Relaxed crystal structures

LiZnAsS4 (I-4), relaxed in r2SCAN:
{"group": "I-4", "cell": {"a": 5.809, "c": 9.266}, "sites": [["As", "2a", 0, 0, 0], ["Zn", "2c", 0, 0.5, 0.25], ["Li", "2d", 0, 0.5, 0.75], ["S", "8g", 0.2204, 0.2357, 0.1198]]}

LiZnAsS4 (I-4), relaxed in r2SCANh:
{"group": "I-4", "cell": {"a": 5.808, "c": 9.25}, "sites": [["As", "2a", 0, 0, 0], ["Zn", "2c", 0, 0.5, 0.25], ["Li", "2d", 0, 0.5, 0.75], ["S", "8g", 0.2196, 0.2345, 0.1197]]}

LiZnAlAs2 (P-4m2), relaxed in r2SCAN:
{"group": "P-4m2", "cell": {"a": 4.047, "c": 5.894}, "sites": [["Zn", "1a", 0, 0, 0], ["Li", "1b", 0.5, 0.5, 0], ["Al", "1c", 0.5, 0.5, 0.5], ["As", "2g", 0, 0.5, 0.2562]]}

LiZnAsO4 (I-4), relaxed in r2SCAN:
{"group": "I-4", "cell": {"a": 4.808, "c": 7.766}, "sites": [["As", "2a", 0, 0, 0], ["Zn", "2c", 0, 0.5, 0.25], ["Li", "2d", 0, 0.5, 0.75], ["O", "8g", 0.2018, 0.206, 0.1252]]}

LiZnAsO4 (Pnma), relaxed in r2SCAN:
{"group": "Pnma", "cell": {"a": 10.394, "b": 5.994, "c": 4.881}, "sites": [["Li", "4a", 0, 0, 0], ["Zn", "4c", 0.2776, 0.25, 0.986], ["As", "4c", 0.094, 0.25, 0.4318], ["O", "4c", 0.096, 0.25, 0.7752], ["O", "4c", 0.4447, 0.25, 0.2088], ["O", "8d", 0.1692, 0.0308, 0.2754]]}
